Relaxed structures: amorphous SiO2/HfO2 with an oxide layer of 75% Te and 25% B

Each slab has the added oxide between SiO2 below and HfO2 above. Learned potentials melted, quenched and relaxed it. DFT then relaxed only its middle, for up to 12 steps.

A slab (B2Hf24O111Si24Te6), relaxed in r2SCAN:
167
Lattice="10.5 0 0 0 10.5 0 0 0 30" pbc="T T F"
O 6.418 1.572 5.429
O 4.098 6.416 5.43
O 6.151 4.342 5.455
O 1.29 6.825 5.474
O 8.534 3.008 5.602
O 9.166 7.465 5.574
O 7.341 9.453 5.735
O 0.769 2.7 6
Si 6.956 3.012 5.998
O 6.619 6.899 6.006
O 4.811 10.078 5.994
O 10.021 4.987 6.064
Si 5.498 5.743 6.062
Si 6.309 0.128 6.188
Si 10.364 6.546 6.204
Si 2.75 7.057 6.169
Si 7.791 7.989 6.289
Si 9.867 3.431 6.409
O 2.774 8.665 6.4
O 2.642 0.963 6.459
Si 3.431 10.082 6.822
Si 2.055 2.389 6.957
O 3.116 3.634 6.977
O 6.863 2.955 7.631
O 5.06 5.32 7.568
O 2.64 6.227 7.563
O 6.517 0.387 7.773
O 10.346 6.828 7.815
Si 3.524 4.917 7.921
O 8.091 8.083 7.896
O 9.66 3.035 7.984
O 3.594 10.123 8.429
O 1.585 2.335 8.515
Si 6.589 1.735 8.658
Si 9.029 7.041 8.735
O 8.13 5.674 8.909
Si 0.213 2.875 9.194
O 5.177 2.019 9.399
O 3.411 4.599 9.474
O 7.646 1.396 9.851
O 0.221 4.301 10.003
Si 3.469 9.752 10.014
O 6.014 4.403 10.212
O 9.459 7.606 10.179
O 10.315 1.753 10.267
Si 7.27 5.412 10.252
O 4.377 8.431 10.338
O 1.94 9.533 10.534
O 6.58 6.861 10.552
Si 4.463 4.567 10.694
O 3.9 0.499 10.966
Si 4.792 1.829 10.973
Si 5.189 7.358 11.247
O 8.357 4.761 11.282
Si 7.463 0.901 11.401
Si 9.982 4.617 11.434
O 4.082 3.204 11.5
O 4.319 5.988 11.467
O 7.335 9.794 11.574
Si 9.763 7.493 11.769
O 6.09 1.589 11.905
Si 10.218 1.793 11.882
O 10.467 6.041 12.037
Si 1.398 9.758 12.063
O 8.727 1.344 12.292
O 0.194 8.701 12.256
O 0.83 0.752 12.406
O 10.397 3.345 12.374
O 8.384 7.609 12.62
O 5.7 8.037 12.631
Si 7.185 8.705 12.78
O 2.609 9.503 13.111
O 2.516 6.903 13.513
O 4.697 5.152 14.217
Te 2.857 5.183 14.33
O 7.293 9.36 14.254
Te 2.722 8.445 14.729
O 6.514 2.861 15.386
O 1.09 8.774 15.39
Te 8.575 9.054 15.709
O 2.642 6.114 15.961
Te 5.771 4.427 16.063
O 8.322 0.278 16.341
O 3.92 3.726 16.362
O 8.793 3.701 16.531
O 7.272 7.858 16.521
O 0.606 4.263 17.002
B 9.995 3.527 17.141
Hf 7.669 2.11 17.184
O 5.859 0.946 17.476
B 7.952 7.274 17.644
Hf 2.406 4.962 17.699
O 9.243 7.76 17.731
O 6.104 3.493 17.757
O 3.47 0.501 17.87
Te 5.063 9.72 17.93
Hf 4.344 2.348 17.963
O 9.915 2.359 18.014
Te 0.742 0.393 18.155
O 4.252 5.556 18.416
O 7.402 6.389 18.483
O 2.533 3.111 18.576
O 9.627 10.209 18.805
O 1.448 9.239 18.913
O 6.779 9.438 18.856
O 7.701 2.281 19.236
O 1.856 6.039 19.238
Hf 9.865 8.275 19.647
O 4.407 9.306 19.711
O 0.957 1.267 19.843
O 4.585 2.458 19.92
O 9.675 6.162 20.041
Hf 9.582 2.429 20.211
Hf 4.425 5.885 20.313
Hf 7.61 5.933 20.475
Hf 2.522 2.544 20.586
O 6.006 4.616 20.622
O 0.684 3.731 20.724
O 5.939 7.199 20.71
Hf 2.498 9.255 20.664
Hf 6.476 2.502 20.816
Hf 6.409 9.244 20.796
Hf 0.947 5.769 20.911
O 8.315 8.08 20.945
O 0.786 7.947 20.989
O 8.472 4.001 21.121
O 6.021 0.634 21.154
O 3.059 0.652 21.218
O 8.852 0.971 21.234
O 3.224 4.417 21.191
O 3.365 7.531 21.207
O 2.058 2.463 22.799
O 7.308 2.463 22.802
O 2.058 5.965 22.8
O 7.308 5.964 22.802
O 2.059 9.463 22.799
O 7.308 9.461 22.801
O 4.587 2.462 22.997
O 9.835 2.46 23.002
O 4.587 5.961 22.996
O 9.836 5.96 23
O 4.586 9.462 22.996
O 9.837 9.46 22.999
Hf 3.475 0.713 23.284
Hf 8.725 0.708 23.287
Hf 3.475 4.213 23.282
Hf 8.724 4.209 23.288
Hf 3.474 7.712 23.282
Hf 8.724 7.709 23.287
Hf 0.811 2.459 24.387
Hf 6.06 2.461 24.387
Hf 0.812 5.959 24.387
Hf 6.061 5.961 24.387
Hf 0.813 9.458 24.386
Hf 6.06 9.461 24.386
O 2.108 0.711 24.756
O 4.915 0.712 24.809
O 7.357 0.71 24.759
O 10.166 0.708 24.812
O 2.107 4.211 24.755
O 4.915 4.213 24.81
O 7.356 4.213 24.761
O 10.166 4.21 24.815
O 2.108 7.712 24.758
O 4.916 7.712 24.808
O 7.357 7.712 24.761
O 10.168 7.709 24.811

A slab (B2Hf24O111Si24Te6), relaxed in r2SCAN:
167
Lattice="10.5 0 0 0 10.5 0 0 0 30" pbc="T T F"
O 2.559 4.74 5.397
O 4.433 6.752 5.411
O 5.259 4.156 5.467
O 10.474 4.151 5.734
Si 4.066 5.213 5.845
O 2.59 8.597 5.844
O 5.133 9.379 5.907
O 5.955 1.586 5.952
O 7.864 3.404 6.145
O 10.284 9.016 6.122
Si 4.122 8.143 6.25
Si 6.244 3.152 6.331
Si 1.242 4.993 6.349
O 0.971 6.608 6.38
O 7.634 10.082 6.408
Si 6.064 0.06 6.565
Si 1.165 8.214 6.551
Si 9.262 3.897 6.809
Si 8.955 9.348 7.047
O 3.843 5.244 7.444
O 9.126 5.378 7.451
O 8.441 7.936 7.621
O 4.256 7.725 7.848
O 5.896 3.523 7.877
O 1.379 4.453 7.9
O 9.848 2.943 8.023
O 5.434 0.229 8.065
O 1.408 8.662 8.084
O 6.817 6.023 8.225
Si 8.358 6.497 8.301
O 9.446 10.3 8.261
Si 3.867 6.323 8.638
Si 6.134 4.733 8.938
Si 0.545 3.571 8.998
O 7.557 1.013 9.303
Si 6.026 0.549 9.541
O 2.527 6.737 9.465
Si 1.878 8.243 9.544
O 4.856 5.514 9.64
Si 8.892 0.197 9.697
O 1.563 2.609 9.825
O 8.963 6.578 9.784
O 10.189 4.341 10.131
O 6.913 4.078 10.168
O 2.974 9.219 10.262
O 5.513 1.824 10.415
O 0.528 8.385 10.454
O 5.952 9.749 10.51
O 9.857 1.109 10.599
O 8.489 9.489 10.691
Si 9.574 5.596 10.93
Si 6.531 2.866 11.179
Si 1.728 2.227 11.413
Si 7.127 9.287 11.555
O 1.938 0.636 11.682
O 0.388 6.221 11.711
O 7.975 2.439 11.756
O 7.096 7.709 11.805
Si 2.716 9.728 11.79
Si 9.469 1.856 12.001
O 3.038 2.942 12.012
O 8.424 5.351 12.031
Si 0.503 7.825 11.992
O 0.363 2.683 12.224
O 5.638 3.377 12.421
O 1.858 8.543 12.556
O 4.027 9.841 12.744
Te 6.667 6.138 12.771
O 7.095 10.18 12.898
Si 4.174 3.272 13.12
O 9.865 8.031 13.142
O 9.274 1.013 13.366
O 3.846 4.688 13.833
O 5.403 7.62 13.895
Si 7.89 0.469 14.102
O 4.157 2.279 14.423
O 7.553 6.086 14.356
Te 4.127 8.815 14.42
Te 9.847 6.562 14.504
O 6.991 1.647 14.77
O 1.117 7.035 15.142
Te 1.05 1.621 15.311
O 1.378 3.583 15.325
O 5.092 10.138 15.298
O 8.35 10.079 15.325
Hf 3.263 4.054 15.626
O 9.038 7.607 15.747
O 0.877 10.176 15.888
Hf 5.451 1.478 16.024
O 10.015 1.948 16.333
O 5.174 3.581 16.517
O 3.33 5.762 16.483
O 2.611 1.788 16.595
Hf 9.727 9.385 16.556
Te 6.426 5.08 16.886
Hf 2.033 7.182 16.919
O 7.804 3.878 17.171
O 3.545 8.46 17.261
B 2.973 1.005 17.725
O 6.705 1.372 17.719
Hf 8.593 2.034 17.714
O 0.198 7.953 17.653
O 4.338 0.948 17.884
O 7.895 6.906 18.205
O 9.097 10.458 18.168
B 4.258 8.49 18.431
O 5.645 8.637 18.391
O 2.086 0.409 18.519
O 5.68 5.449 18.587
O 1.636 6.156 18.604
O 9.515 4.948 19.006
Hf 10.012 6.877 19.213
O 9.309 2.15 19.541
Te 6.851 7.561 19.599
O 3.543 8.351 19.624
Hf 5.557 1.358 19.66
O 4.45 2.95 19.833
O 8.633 8.403 20.007
O 6.973 3.074 20.084
O 1.017 8.361 20.166
Hf 9.137 10.446 20.214
Hf 2.216 10.023 20.303
Hf 8.785 3.942 20.446
Hf 5.492 4.473 20.379
Hf 2.262 6.731 20.373
O 4.032 0.43 20.732
O 7.304 0.487 20.698
O 7.432 5.566 20.807
O 4.004 5.823 20.848
O 0.486 0.46 20.856
O 0.438 5.974 20.887
O 2.198 4.449 22.48
O 5.699 4.45 22.481
O 9.201 4.449 22.479
O 2.2 9.698 22.482
O 5.698 9.699 22.482
O 9.201 9.699 22.483
O 2.199 1.724 22.674
O 5.699 1.725 22.676
O 9.197 1.725 22.674
O 2.199 6.976 22.672
O 5.699 6.976 22.675
O 9.199 6.975 22.674
Hf 0.448 0.61 22.964
Hf 3.949 0.609 22.965
Hf 7.448 0.61 22.965
Hf 0.448 5.86 22.963
Hf 3.948 5.861 22.963
Hf 7.448 5.861 22.963
Hf 2.199 3.196 24.063
Hf 5.699 3.196 24.064
Hf 9.199 3.196 24.064
Hf 2.199 8.445 24.064
Hf 5.7 8.446 24.066
Hf 9.2 8.446 24.066
O 0.448 4.49 24.437
O 3.948 4.49 24.437
O 7.451 4.489 24.437
O 0.45 9.74 24.439
O 3.949 9.74 24.44
O 7.449 9.739 24.439
O 0.448 2.049 24.487
O 3.949 2.049 24.49
O 7.448 2.048 24.492
O 0.449 7.298 24.488
O 3.948 7.298 24.489
O 7.449 7.297 24.491

A slab (B2Hf24O111Si24Te6), relaxed in r2SCAN:
167
Lattice="10.5 0 0 0 10.5 0 0 0 30" pbc="T T F"
O 8.712 0.802 5.393
O 0.924 1.578 5.507
O 3.072 6.178 5.548
O 3.571 0.845 5.56
O 9.361 3.34 5.635
O 2.744 3.464 5.648
O 8.337 8.736 5.834
O 6.132 10.405 5.791
Si 9.87 1.815 5.972
O 0.664 5.128 5.956
O 8.807 6.131 6.044
O 4.128 8.732 6.018
Si 2.43 1.911 6.076
Si 7.721 10.218 6.136
Si 2.249 4.91 6.197
Si 4.583 10.281 6.317
Si 9.651 4.77 6.378
Si 3.612 7.319 6.605
Si 8.448 7.494 6.874
O 4.711 6.505 7.483
O 9.931 1.533 7.576
O 7.008 7.413 7.568
O 2.352 7.602 7.614
O 2.51 1.845 7.704
O 7.852 10.403 7.749
O 2.392 4.998 7.822
O 4.439 0.126 7.92
O 9.295 4.494 7.951
O 7.606 2.42 8.245
O 9.434 7.773 8.152
O 6.715 4.896 8.333
Si 6.062 6.389 8.343
Si 8.604 1.15 8.429
Si 3.667 1.329 8.722
Si 7.96 3.932 8.703
Si 2.115 6.365 8.653
O 4.771 2.489 9.098
O 0.687 6.377 9.311
Si 10.035 7.429 9.598
O 2.968 0.455 9.853
O 9.002 0.624 9.876
O 3.135 6.434 9.881
O 5.968 7.096 9.852
Te 6.217 8.992 10.082
O 10.433 8.878 10.205
O 8.217 4.053 10.304
O 9.113 6.66 10.647
Si 4.773 2.985 10.763
Si 9.314 9.859 10.84
O 7.893 8.995 10.899
O 4.447 4.569 10.994
O 6.266 2.609 11.225
Si 2.692 0.813 11.405
Si 3.473 5.85 11.356
O 1.181 1.334 11.499
O 3.731 2.059 11.622
O 5.425 9.252 11.726
O 9.141 2.231 11.91
Si 9.384 6.048 12.136
O 3.977 7.207 12.092
Te 7.736 3.565 12.159
O 2.972 9.913 12.183
O 2.254 5.335 12.253
O 9.741 10.324 12.299
O 10.277 4.646 12.378
Si 10.362 1.345 12.463
O 7.91 5.645 12.614
Si 4.059 8.746 12.589
O 0.06 6.903 12.925
Si 0.952 5.497 13.21
O 0.386 1.756 13.881
O 5.757 4.201 13.88
O 4.283 8.765 14.141
O 1.327 5.157 14.72
Te 6.138 5.342 15.255
Te 4.754 10.287 15.447
Si 0.492 1.52 15.489
O 0.467 10.457 15.904
O 1.755 2.338 16.027
B 0.905 5.51 16.033
O 10.346 6.38 16.047
O 9.55 1.981 16.139
Te 7.26 2.124 16.072
O 4.414 5.314 16.107
O 3.044 10.41 16.158
O 7.025 4.041 16.386
O 5.317 8.931 16.517
O 5.462 1.585 16.686
O 7.886 9.848 16.666
O 8.127 7.233 17.086
O 1.47 5.059 17.165
Si 9.7 7.18 17.315
O 2.888 7.557 17.262
Hf 9.424 0.232 17.434
O 10.454 8.625 17.487
Hf 1.89 9.291 17.585
O 7.738 1.786 17.824
Hf 2.658 1.893 17.762
Te 3.887 6.075 17.871
Hf 6.808 8.544 17.867
O 5.512 6.906 18.154
O 0.988 0.535 18.319
O 3.85 0.423 18.551
O 4.155 3.015 18.665
O 10.006 6.442 18.742
O 9.598 3.495 18.903
Hf 5.816 1.745 19.01
O 1.677 2.932 19.041
O 6.351 10.233 18.964
Hf 0.664 4.683 19.151
O 9.14 10.352 19.375
O 6.652 3.58 19.483
O 2.114 9.164 19.618
O 7.652 8.128 19.776
Hf 0.454 0.007 20.343
B 6.306 4.627 20.329
O 2.279 4.958 20.32
Hf 3.198 3.243 20.524
Hf 8.587 3.185 20.498
Hf 3.68 10.248 20.464
O 7.375 1.47 20.556
Hf 8.979 6.835 20.553
O 7.476 5.293 20.686
Hf 7.311 9.993 20.726
O 2.228 1.166 20.769
O 5.055 4.748 20.845
O 4.802 1.556 20.85
O 10.071 5.062 20.947
O 10.079 1.69 21.038
O 10.143 8.553 21.009
O 5.282 9.066 20.999
O 3.631 3.327 22.61
O 8.886 3.345 22.609
O 3.637 6.816 22.615
O 8.889 6.844 22.608
O 3.63 10.339 22.619
O 8.883 10.334 22.617
O 0.908 3.338 22.811
O 6.16 3.336 22.797
O 0.916 6.839 22.808
O 6.162 6.832 22.799
O 0.909 10.335 22.823
O 6.155 10.337 22.813
Hf 5.039 1.587 23.099
Hf 10.296 1.588 23.102
Hf 5.04 5.082 23.093
Hf 10.296 5.09 23.095
Hf 5.047 8.582 23.097
Hf 10.296 8.585 23.106
Hf 2.38 3.334 24.198
Hf 7.624 3.34 24.189
Hf 2.379 6.83 24.2
Hf 7.63 6.835 24.19
Hf 2.381 10.334 24.207
Hf 7.627 10.337 24.197
O 1.229 1.588 24.632
O 3.67 1.587 24.575
O 6.477 1.593 24.622
O 8.916 1.594 24.563
O 1.226 5.088 24.627
O 3.669 5.073 24.57
O 6.475 5.087 24.619
O 8.916 5.095 24.56
O 1.231 8.58 24.637
O 3.671 8.578 24.563
O 6.48 8.583 24.621
O 8.919 8.586 24.573

A slab (B2Hf24O111Si24Te6), relaxed in r2SCAN:
167
Lattice="10.5 0 0 0 10.5 0 0 0 30" pbc="T T F"
O 4.519 5.859 5.341
O 4.384 8.617 5.442
O 6.736 7.377 5.48
O 4.951 3.143 5.675
O 8.844 5.83 5.818
O 5.227 0.574 5.877
Si 5.155 7.275 5.864
O 8.979 3.137 6.017
O 2.621 10.382 6.13
O 0.638 4.596 6.274
Si 4.517 4.554 6.332
Si 4.161 9.939 6.349
Si 8.043 7.101 6.415
O 8.569 0.456 6.523
Si 9.541 4.578 6.534
O 9.036 8.365 6.477
O 1.422 2.11 6.585
Si 5.426 1.963 6.692
Si 8.461 1.982 7.039
O 3.075 4.313 7.025
Si 1.624 3.633 7.139
Si 1.598 0.597 7.165
O 6.899 2.22 7.258
Si 9.264 9.726 7.313
O 5.689 4.797 7.439
O 0.322 10.137 7.358
O 5.017 7.252 7.49
O 7.51 6.721 7.912
O 4.508 1.939 8.046
O 4.37 9.854 7.988
O 9.303 4.631 8.167
Si 6.006 6.187 8.211
O 9.339 2.092 8.42
O 2.257 0.732 8.644
O 1.1 3.578 8.692
Si 3.866 0.668 8.83
O 8.564 9.489 8.78
Si 10.008 3.449 9.052
O 5.859 6.131 9.797
Si 8.834 9.362 10.349
O 4.117 0.688 10.413
O 9.755 8.026 10.538
O 9.93 3.284 10.664
O 0.926 5.779 10.669
O 7.34 9.332 10.93
O 9.627 0.18 10.958
O 7.412 1.991 11.384
Te 1.684 4.205 11.45
Si 6.067 6.406 11.388
Si 0.098 6.993 11.469
O 5.276 7.817 11.736
Te 9.097 1.804 11.881
Si 4.264 0.891 12.027
O 5.662 4.982 12.037
O 7.524 6.716 11.953
Si 6.281 9.064 12.126
O 4.513 2.501 12.261
O 1.249 7.811 12.252
O 3.201 4.846 12.376
O 5.478 10.419 12.473
O 9.664 6.314 12.594
Si 4.608 4.043 12.779
O 2.965 0.468 12.898
O 0.714 4.202 13.018
Si 8.417 7.325 13.284
O 7.216 8.67 13.395
O 9.66 8.433 13.748
Si 0.743 8.003 13.805
Si 2.53 0.011 14.445
O 4.854 4.104 14.366
O 1.711 9.09 14.444
Si 0.764 4.972 14.513
O 0.961 6.575 14.583
O 7.875 6.733 14.758
O 1.501 1.085 15.043
O 7.396 3.498 15.123
O 9.854 4.489 15.06
O 2.119 4.409 15.205
O 3.826 10.34 15.381
O 9.372 1.873 15.626
O 5.231 6.715 15.64
Te 6.567 7.912 15.584
Te 5.597 3.096 15.811
Si 8.886 3.406 15.805
B 2.335 3.58 16.275
Hf 0.343 1.065 16.707
O 3.608 3.331 16.733
O 1.215 3.067 16.895
O 5.974 4.256 17.216
O 8.976 3.809 17.366
Te 3.278 6.974 17.402
O 7.556 7.935 17.436
O 9.877 9.896 17.416
Te 3.819 0.022 17.524
O 4.339 8.721 17.587
O 1.92 10.309 17.592
B 8.301 7.041 18.202
O 2.413 5.316 18.282
Hf 7.948 10.029 18.419
O 7.967 1.493 18.491
O 4.691 6.323 18.482
O 0.05 1.714 18.687
O 7.974 5.836 18.681
O 5.491 2.385 18.847
Hf 7.376 3.57 18.779
Hf 0.528 3.674 18.815
O 9.456 7.542 18.784
O 2.061 7.766 18.768
Hf 4.16 4.04 18.947
Hf 0.462 9.1 19.091
O 2.402 2.96 19.231
O 3.739 0.269 19.539
O 6.308 9.986 19.468
O 9.078 3.766 19.89
O 6.055 4.608 19.928
O 9.108 10.041 19.958
O 0.574 5.229 20.159
Hf 5.578 1.109 20.39
Hf 9.253 1.558 20.401
Hf 2.247 6.418 20.434
O 1.13 10.256 20.426
Hf 2.251 1.372 20.505
Hf 9.282 6.207 20.458
Hf 5.549 6.459 20.487
O 3.719 5.089 20.626
O 7.349 2.141 20.925
O 7.423 7.211 20.906
O 0.356 7.621 20.871
O 3.928 7.623 20.95
O 0.493 2.441 21.011
O 4.016 2.277 21.068
O 2.19 1.138 22.608
O 5.682 1.136 22.609
O 9.177 1.136 22.61
O 2.186 6.394 22.583
O 5.68 6.389 22.587
O 9.178 6.391 22.584
O 2.187 3.664 22.793
O 5.682 3.662 22.803
O 9.183 3.661 22.799
O 2.189 8.921 22.781
O 5.691 8.919 22.784
O 9.187 8.919 22.782
Hf 0.435 2.55 23.09
Hf 3.934 2.546 23.095
Hf 7.431 2.548 23.096
Hf 0.437 7.804 23.061
Hf 3.938 7.802 23.063
Hf 7.437 7.801 23.066
Hf 2.186 5.142 24.172
Hf 5.682 5.142 24.179
Hf 9.184 5.142 24.174
Hf 2.19 10.38 24.185
Hf 5.689 10.38 24.188
Hf 9.187 10.38 24.187
O 0.433 6.434 24.533
O 3.932 6.434 24.54
O 7.431 6.435 24.542
O 0.436 1.175 24.56
O 3.936 1.174 24.57
O 7.431 1.176 24.571
O 0.436 3.995 24.608
O 3.931 3.992 24.615
O 7.434 3.995 24.614
O 0.438 9.232 24.599
O 3.94 9.23 24.599
O 7.441 9.231 24.605

A slab (B2Hf24O111Si24Te6), relaxed in r2SCAN:
167
Lattice="10.5 0 0 0 10.5 0 0 0 30" pbc="T T F"
O 7.79 6.24 5.431
O 10.41 6.859 5.421
O 4.939 6.402 5.483
O 6.233 4.165 5.656
O 9.533 4.225 5.762
O 2.525 7.428 5.806
O 0.733 9.463 5.793
O 2.498 0.951 5.971
Si 6.339 5.727 5.986
Si 9.263 5.832 6.014
O 10.414 1.648 6.078
O 7.831 2.153 6.053
Si 0.988 7.881 6.142
O 5.089 1.95 6.215
Si 1.001 0.464 6.419
Si 6.422 2.822 6.524
Si 9.294 2.764 6.487
Si 3.802 6.824 6.598
Si 3.625 1.691 6.883
O 2.949 3.075 7.37
O 3.467 5.588 7.632
O 6.349 5.993 7.593
O 9.305 6.053 7.638
O 4.55 7.909 7.563
O 0.857 7.606 7.744
O 0.977 0.293 8.025
O 1.061 4.887 7.981
O 3.947 0.714 8.116
O 9.174 3.035 8.111
O 6.599 3.22 8.111
O 7.126 8.416 8.068
Si 2.572 4.368 8.244
Si 5.906 7.375 8.298
Si 0.24 6.236 8.374
O 9.079 9.995 8.757
O 6.504 0.295 8.861
Si 7.905 3.385 9.088
Si 7.565 9.588 9.087
Si 5.004 0.721 9.343
Si 0.071 10.309 9.273
O 2.998 4.085 9.789
O 7.824 4.806 9.848
O 5.004 2.259 9.901
O 5.674 7.349 9.925
O 0.12 6.061 10.001
O 0.715 9.028 9.983
O 8.168 2.356 10.344
O 10.431 0.921 10.422
O 4.363 10.288 10.517
Si 3.777 2.968 10.693
O 7.39 9.289 10.65
O 0.097 3.42 10.783
Si 9.627 2.14 11.044
Si 6.592 7.974 11.142
O 2.777 1.804 11.158
Si 0.172 4.974 11.235
O 7.832 6.958 11.301
Si 7.873 5.378 11.361
O 2.26 7.53 11.412
Si 1.222 8.776 11.497
Si 3.392 0.395 11.726
O 2.053 10.06 11.99
O 4.409 3.531 12.059
O 9.285 5.087 12.105
O 1.479 5.177 12.163
O 6.628 4.878 12.264
O 4.104 6.005 12.346
Si 2.539 6.374 12.477
O 0.034 8.415 12.49
O 9.334 1.858 12.642
O 5.988 8.265 12.579
Si 5.081 4.796 12.745
O 4.338 0.571 13.011
O 7.099 0.319 13.734
O 3.595 8.672 13.666
Te 9.088 8.237 13.903
Hf 5.339 9.587 13.893
O 2.27 6.786 14.06
Te 8.649 1.12 14.265
O 5.16 4.706 14.374
B 2.725 8.067 14.425
O 9.743 10.1 14.379
O 10.253 7.181 14.837
Te 6.753 4.681 15.445
O 7.968 8.389 15.535
O 2.208 8.534 15.61
O 5.233 8.879 15.767
O 1.685 4.765 16.103
Hf 1.167 6.699 16.222
O 6.281 3.136 16.328
O 6.334 6.123 16.54
O 3.989 0.681 16.646
Te 1.199 3.09 16.854
O 6.948 0.204 17.106
Hf 6.76 8.315 17.077
Hf 3.408 9.329 17.151
O 10.249 6.607 17.487
Hf 5.436 1.535 17.617
O 2.635 7.138 17.663
O 10.248 3.681 17.821
B 7.922 0.168 18.118
O 4.999 8.662 18.246
O 2.335 3.024 18.302
O 8.248 9.348 18.391
O 2.005 9.998 18.376
O 8.368 1.27 18.719
O 5.188 3.136 18.811
O 7.22 7.099 18.939
O 8.151 4.331 18.956
Te 3.292 5.786 18.992
Te 6.486 5.295 19.13
Hf 9.957 5.508 19.091
O 5.037 0.566 19.362
O 1.487 5.385 19.49
O 0.201 1.736 20.145
Hf 1.49 0.104 20.179
O 3.974 7.061 20.158
Hf 8.653 2.583 20.27
Hf 1.562 3.301 20.343
O 9.521 6.886 20.333
Hf 8.596 8.563 20.348
Hf 4.881 8.965 20.26
O 2.804 1.685 20.569
Hf 4.838 2.309 20.56
O 10.144 4.145 20.748
O 3.405 4.252 20.732
O 6.848 2.107 20.781
O 6.755 9.371 20.846
O 10.199 9.69 20.767
O 6.596 4.959 20.906
O 3.177 9.679 20.899
O 1.477 3.172 22.486
O 4.974 3.171 22.486
O 8.475 3.172 22.487
O 1.473 8.422 22.487
O 4.976 8.422 22.489
O 8.475 8.422 22.489
O 1.477 0.447 22.682
O 4.978 0.446 22.682
O 8.475 0.446 22.686
O 1.479 5.697 22.679
O 4.975 5.697 22.683
O 8.476 5.695 22.686
Hf 3.226 4.583 22.971
Hf 6.725 4.583 22.971
Hf 10.227 4.583 22.97
Hf 3.226 9.834 22.971
Hf 6.726 9.833 22.976
Hf 10.226 9.832 22.974
Hf 1.477 1.919 24.069
Hf 4.977 1.918 24.069
Hf 8.476 1.918 24.071
Hf 1.478 7.167 24.069
Hf 4.976 7.168 24.072
Hf 8.477 7.167 24.072
O 3.226 3.211 24.442
O 6.722 3.21 24.441
O 10.227 3.209 24.44
O 3.222 8.461 24.441
O 6.725 8.46 24.447
O 10.226 8.457 24.444
O 3.227 0.771 24.496
O 6.725 0.77 24.5
O 10.227 0.77 24.496
O 3.227 6.02 24.498
O 6.724 6.021 24.496
O 10.229 6.018 24.495
